Relaxed structures: CaHfO3/Ba0.5Ca0.5Sn0.75Ti0.25O3 on Ba0.5Ca0.5Sn0.75Ti0.25O3(001)

Each layer is strained to the substrate's lattice, and an alloy is one ordered cell. In a superlattice, the layers' middles were held while the interfaces relaxed.

Bulk CaHfO3, strained in its (001) plane, started from a⁻a⁻c⁺ tilts (CaHfO3), relaxed in r2SCAN:
{"group": "Pnma", "cell": {"a": 5.669, "b": 7.952, "c": 5.669}, "sites": [["Ca", "4c", 0.0446, 0.75, 0.4898], ["Hf", "4a", 0, 0, 0], ["O", "4c", 0.0372, 0.25, 0.103], ["O", "8d", 0.2016, 0.0541, 0.7014]]}

Bulk CaHfO3, strained in its (001) plane, started from a⁻a⁻c⁻ tilts (CaHfO3), relaxed in r2SCAN:
{"group": "C2/c", "cell": {"a": 9.824, "b": 5.669, "c": 5.669, "beta": 125.07}, "sites": [["Ca", "4e", 0, 0.2459, 0.75], ["Hf", "4d", 0.25, 0.25, 0.5], ["O", "4e", 0, 0.161, 0.25], ["O", "8f", 0.2067, 0.4479, 0.7589]]}

A superlattice of the two layers (5 Ba, 19 Ca, 13 Hf, 72 O, 8 Sn and 3 Ti atoms), relaxed in r2SCAN:
120
Lattice="5.669 0 0 0 5.669 0 -0.0332 0.0766 48.0421" pbc="T T T"
O 3.996 1.124 0.089
O 4.621 3.922 0.435
O 0.2 0.322 2.023
Ba 2.854 5.621 2.046
O 2.498 2.736 2.08
Ca 0.05 2.729 2.222
O 4.322 4.091 3.758
O 4.144 1.406 4.015
Ti 2.793 2.847 4.036
O 1.464 4.247 4.047
Sn 5.644 5.66 4.033
O 1.279 1.578 4.332
Ba 2.762 0.046 6.011
Ca 5.54 2.889 5.975
O 3.095 3.012 6
O 5.506 5.301 6.049
O 1.147 1.702 7.696
O 4.038 1.243 7.981
Sn 5.657 0.028 8.072
Sn 2.822 2.862 8.072
O 1.607 4.481 8.162
O 4.498 4.023 8.447
O 0.11 0.438 10.097
O 2.565 2.683 10.148
Ba 2.882 5.679 10.13
Ca 0.107 2.846 10.19
O 4.342 4.129 11.816
O 1.482 4.304 12.035
Sn 5.651 0.042 12.107
Ti 2.816 2.876 12.107
O 4.151 1.449 12.18
O 1.291 1.624 12.399
Ca 5.526 2.907 14.024
Ba 2.751 0.074 14.085
O 3.068 3.07 14.067
O 5.523 5.315 14.118
O 1.104 1.726 15.793
O 4.019 1.253 16.148
Sn 2.788 2.876 16.163
O 1.607 4.51 16.165
Sn 5.643 5.69 16.153
O 4.485 4.018 16.499
O 0.174 0.354 18.197
Ca 0.042 2.754 18.163
O 2.453 2.78 18.245
Ba 2.865 5.639 18.245
O 4.484 4.018 19.847
O 4.072 1.352 20.106
Sn 0.008 0.05 20.231
Ti 2.911 2.873 20.238
O 1.645 4.443 20.503
O 1.307 1.641 20.563
Ca 0.029 3.078 22.021
Ca 2.798 0.315 22.133
O 3.295 2.838 22.124
O 5.138 5.483 22.173
O 1.095 1.815 23.71
O 1.735 4.683 23.78
Hf 0.006 0.073 24.167
Hf 2.795 2.934 24.155
O 3.958 1.245 24.514
O 4.497 4.085 24.605
Ca 5.576 2.671 26.141
O 2.223 3.122 26.144
Ca 2.878 5.506 26.111
O 0.557 0.308 26.151
O 3.952 1.231 27.693
O 4.497 4.063 27.712
Hf 5.639 0.085 28.147
Hf 2.806 2.918 28.143
O 1.118 1.769 28.582
O 1.656 4.601 28.578
Ca 2.739 0.331 30.139
O 3.384 2.703 30.138
Ca 0.029 3.166 30.138
O 5.056 5.543 30.138
O 1.108 1.768 31.707
O 1.66 4.603 31.707
Hf 5.636 0.077 32.137
Hf 2.801 2.911 32.137
O 3.943 1.219 32.568
O 4.494 4.054 32.568
O 0.551 0.288 34.125
Ca 5.578 2.658 34.125
O 2.217 3.122 34.125
Ca 2.859 5.493 34.125
O 3.943 1.219 35.683
O 4.494 4.054 35.683
Hf 5.636 0.077 36.113
Hf 2.801 2.911 36.113
O 1.108 1.768 36.544
O 1.66 4.603 36.544
Ca 2.743 0.33 38.102
O 3.385 2.7 38.102
Ca 0.025 3.164 38.102
O 5.052 5.535 38.102
O 1.114 1.768 39.65
O 1.659 4.603 39.653
Hf -0.028 0.08 40.087
Hf 2.803 2.916 40.087
O 3.953 1.23 40.53
O 4.495 4.062 40.516
O 0.564 0.302 42.073
Ca 5.577 2.663 42.071
O 2.212 3.125 42.07
Ca 2.877 5.501 42.094
O 4.497 4.075 43.599
O 3.957 1.231 43.674
Hf -0.006 0.073 44.055
Hf 2.803 2.931 44.053
O 1.112 1.786 44.512
O 1.701 4.641 44.464
O 3.357 2.814 46.039
O 5.111 5.47 46.041
Ca 2.78 0.344 46.061
Ca 0.029 3.126 46.117
O 1.186 1.702 47.66
O 1.655 4.574 47.719
Hf 2.867 2.917 48.031
Sn 5.634 5.742 48.004
